Relaxed crystal structures

MgNiZnAl (F-43m), relaxed in r2SCAN:
{"group": "F-43m", "cell": {"a": 6.061}, "sites": [["Al", "4a", 0, 0, 0], ["Zn", "4b", 0.5, 0.5, 0.5], ["Ni", "4c", 0.25, 0.25, 0.25], ["Mg", "4d", 0.75, 0.75, 0.75]]}

LiNiZnGe (F-43m), relaxed in r2SCAN:
{"group": "F-43m", "cell": {"a": 5.818}, "sites": [["Ge", "4a", 0, 0, 0], ["Zn", "4b", 0.5, 0.5, 0.5], ["Ni", "4c", 0.25, 0.25, 0.25], ["Li", "4d", 0.75, 0.75, 0.75]]}
